Relaxed structures: P-3m1 SrMg2Sb2(0001) on P42/mnm TiO2(101)

4 cells of SrMg2Sb2(0001) on 3 of TiO2(101), with [11-20] along [010]; the film is strained by +0.3% and −2.7% in the plane and +0.9% along its normal. The learned potential PET-MAD placed the film on the substrate, for up to three pairs of terminations. DFT then relaxed up to 6 Å on each side of the interface, with the rest of the substrate held and the rest of the film rigid, and the same atoms of each slab alone.

The interface (24 Mg, 96 O, 24 Sb, 12 Sr and 48 Ti atoms), relaxed in r2SCAN+rVV10:
204
Lattice="4.5875 0 0 0 16.3744 0 0 0 56" pbc="T T F"
O 0.961 1.795 6.94
O 1.33 4.523 6.941
O 0.961 7.253 6.94
O 1.33 9.981 6.941
O 0.961 12.711 6.94
O 1.33 15.439 6.941
Ti 0.228 0.342 7.745
Ti 2.066 3.07 7.745
Ti 0.228 5.8 7.745
Ti 2.066 8.528 7.745
Ti 0.228 11.258 7.745
Ti 2.066 13.986 7.745
O 3.197 1.435 8.384
O 3.683 4.165 8.386
O 3.197 6.893 8.384
O 3.683 9.623 8.386
O 3.197 12.351 8.384
O 3.683 15.081 8.386
O 0.923 0.213 9.417
O 1.37 2.943 9.418
O 0.923 5.671 9.417
O 1.37 8.401 9.418
O 0.923 11.13 9.417
O 1.37 13.859 9.418
Ti 2.401 1.361 10.097
Ti 4.48 4.089 10.095
Ti 2.401 6.819 10.097
Ti 4.48 9.547 10.095
Ti 2.401 12.277 10.097
Ti 4.48 15.005 10.095
O 3.674 2.569 10.886
O 3.206 5.298 10.886
O 3.674 8.027 10.886
O 3.206 10.756 10.886
O 3.674 13.485 10.886
O 3.206 16.214 10.886
O 1.404 1.347 11.855
O 0.891 4.076 11.857
O 1.404 6.805 11.855
O 0.891 9.534 11.857
O 1.404 12.264 11.855
O 0.891 14.992 11.857
Ti 0 2.554 12.623
Ti 2.294 5.283 12.623
Ti 0 8.012 12.623
Ti 2.294 10.741 12.623
Ti 0 13.47 12.623
Ti 2.294 16.199 12.623
O 3.689 0.998 13.379
O 3.192 3.727 13.379
O 3.689 6.456 13.379
O 3.192 9.185 13.379
O 3.689 11.914 13.379
O 3.192 14.643 13.379
O 0.898 2.507 14.352
O 1.396 5.237 14.352
O 0.898 7.966 14.352
O 1.396 10.695 14.352
O 0.898 13.424 14.352
O 1.396 16.153 14.352
Ti 0 0.952 15.109
Ti 2.294 3.681 15.109
Ti 0 6.41 15.109
Ti 2.294 9.139 15.109
Ti 0 11.868 15.109
Ti 2.294 14.597 15.109
O 3.192 2.125 15.865
O 3.689 4.854 15.865
O 3.192 7.583 15.865
O 3.689 10.312 15.865
O 3.192 13.041 15.865
O 3.689 15.77 15.865
O 0.898 0.905 16.838
O 1.396 3.634 16.838
O 0.898 6.363 16.838
O 1.396 9.092 16.838
O 0.898 11.821 16.838
O 1.396 14.55 16.838
Ti 2.294 2.078 17.594
Ti 0 4.807 17.594
Ti 2.294 7.536 17.594
Ti 0 10.265 17.594
Ti 2.294 12.995 17.594
Ti 0 15.724 17.594
O 3.192 0.522 18.351
O 3.689 3.251 18.351
O 3.192 5.98 18.351
O 3.689 8.71 18.351
O 3.192 11.439 18.351
O 3.689 14.168 18.351
O 1.396 2.032 19.324
O 0.898 4.761 19.324
O 1.396 7.49 19.324
O 0.898 10.219 19.324
O 1.396 12.948 19.324
O 0.898 15.677 19.324
Ti 2.294 0.476 20.08
Ti 0 3.205 20.08
Ti 2.294 5.934 20.08
Ti 0 8.663 20.08
Ti 2.294 11.392 20.08
Ti 0 14.121 20.08
O 3.692 7.111 20.843
O 3.696 12.558 20.828
O 3.181 15.298 20.84
O 3.698 1.671 20.877
O 3.192 4.386 20.875
O 3.178 9.841 20.855
O 1.373 0.439 21.801
O 0.931 3.17 21.841
O 1.404 5.891 21.845
O 0.88 8.625 21.823
O 1.382 11.348 21.812
O 0.898 14.071 21.793
Ti 0.058 12.534 22.518
Ti 2.244 15.324 22.527
Ti 2.275 4.323 22.62
Ti 0.056 7.037 22.577
Ti 2.195 9.781 22.571
Ti 0.073 1.674 22.658
O 3.182 13.673 23.198
O 3.656 0.07 23.305
O 3.69 5.509 23.321
O 3.16 8.222 23.297
O 3.653 10.961 23.302
O 3.26 2.807 23.401
O 1.33 15.142 24.228
O 1.043 1.544 24.32
O 0.825 7.103 24.326
O 1.398 9.803 24.325
O 0.851 12.463 24.294
O 1.373 4.325 24.38
Ti 2.38 13.501 24.815
Ti 4.412 10.839 24.937
Ti 4.527 5.368 24.997
Ti 2.42 8.092 24.962
Ti 4.452 16.092 24.958
Ti 2.489 2.534 25.141
O 3.437 14.827 25.649
O 3.039 6.618 25.748
O 3.533 1.206 25.829
O 3.561 4.043 25.806
O 3.735 9.353 25.801
O 3.222 12.172 25.807
Mg 2.648 5.207 27.241
Mg 4.287 1.107 27.704
Mg 4.339 9.082 27.685
Mg 2.912 12.979 27.651
Sb 0.519 14.659 28.251
Sb 2.003 2.516 28.421
Sb 0.335 6.378 28.378
Sb 2.078 10.457 28.64
Sr 4.479 3.784 30.523
Sr 2.376 7.777 30.549
Sr 2.409 16.022 30.522
Sr 4.563 11.911 30.595
Sb 0.012 1.015 32.596
Sb 2.306 5.109 32.596
Sb 0.012 9.202 32.596
Sb 2.306 13.296 32.596
Mg 2.305 2.402 33.507
Mg 0.011 6.496 33.507
Mg 2.305 10.59 33.507
Mg 0.011 14.683 33.507
Mg 0.013 0.994 35.502
Mg 2.307 5.088 35.502
Mg 0.013 9.181 35.502
Mg 2.307 13.275 35.502
Sb 2.305 2.383 36.413
Sb 0.011 6.477 36.413
Sb 2.305 10.57 36.413
Sb 0.011 14.664 36.413
Sr 0.012 3.744 38.451
Sr 2.305 7.838 38.451
Sr 0.012 11.931 38.451
Sr 2.305 16.025 38.451
Sb 0.012 1.015 40.487
Sb 2.306 5.109 40.487
Sb 0.012 9.202 40.487
Sb 2.306 13.296 40.487
Mg 2.305 2.402 41.398
Mg 0.011 6.496 41.398
Mg 2.305 10.59 41.398
Mg 0.011 14.683 41.398
Mg 0.013 0.994 43.393
Mg 2.307 5.088 43.393
Mg 0.013 9.181 43.393
Mg 2.307 13.275 43.393
Sb 2.305 2.383 44.304
Sb 0.011 6.477 44.304
Sb 2.305 10.57 44.304
Sb 0.011 14.664 44.304
Sr 0.012 3.758 46.319
Sr 2.306 7.851 46.319
Sr 0.012 11.945 46.319
Sr 2.306 16.038 46.319
Sb 0.009 1.027 48.444
Sb 2.303 5.121 48.444
Sb 0.009 9.214 48.444
Sb 2.303 13.308 48.444
Mg 2.301 2.419 49.031
Mg 0.008 6.513 49.031
Mg 2.301 10.607 49.031
Mg 0.008 14.7 49.031

The strained slab of P-3m1 SrMg2Sb2(0001) alone (24 Mg, 24 Sb and 12 Sr atoms), relaxed in r2SCAN+rVV10:
60
Lattice="4.5875 0 0 0 16.3744 0 0 0 34.56" pbc="T T F"
Mg 4.561 0.924 6.697
Mg 2.266 5.018 6.697
Mg 4.561 9.114 6.699
Mg 2.271 13.207 6.699
Sb 2.269 2.314 7.295
Sb 4.559 6.409 7.294
Sb 2.269 10.504 7.298
Sb 4.564 14.595 7.297
Sr 4.564 3.672 9.415
Sr 2.269 7.767 9.414
Sr 4.566 11.861 9.417
Sr 2.27 15.951 9.415
Sb 4.564 0.957 11.428
Sb 2.27 5.05 11.428
Sb 4.564 9.144 11.428
Sb 2.27 13.238 11.428
Mg 2.269 2.344 12.339
Mg 4.563 6.438 12.339
Mg 2.269 10.532 12.339
Mg 4.563 14.625 12.339
Mg 4.564 0.936 14.334
Mg 2.271 5.03 14.334
Mg 4.564 9.123 14.334
Mg 2.271 13.217 14.334
Sb 2.269 2.325 15.245
Sb 4.563 6.419 15.245
Sb 2.269 10.512 15.245
Sb 4.563 14.606 15.245
Sr 4.563 3.686 17.282
Sr 2.269 7.779 17.282
Sr 4.563 11.873 17.282
Sr 2.269 15.967 17.282
Sb 4.564 0.957 19.319
Sb 2.27 5.05 19.319
Sb 4.564 9.144 19.319
Sb 2.27 13.238 19.319
Mg 2.269 2.344 20.23
Mg 4.563 6.438 20.23
Mg 2.269 10.532 20.23
Mg 4.563 14.625 20.23
Mg 4.564 0.936 22.225
Mg 2.271 5.03 22.225
Mg 4.564 9.123 22.225
Mg 2.271 13.217 22.225
Sb 2.269 2.325 23.136
Sb 4.563 6.419 23.136
Sb 2.269 10.512 23.136
Sb 4.563 14.606 23.136
Sr 4.564 3.7 25.151
Sr 2.27 7.793 25.151
Sr 4.564 11.887 25.151
Sr 2.27 15.98 25.151
Sb 4.561 0.969 27.276
Sb 2.267 5.062 27.276
Sb 4.561 9.156 27.276
Sb 2.267 13.25 27.276
Mg 2.265 2.361 27.863
Mg 4.559 6.455 27.863
Mg 2.265 10.548 27.863
Mg 4.559 14.642 27.863
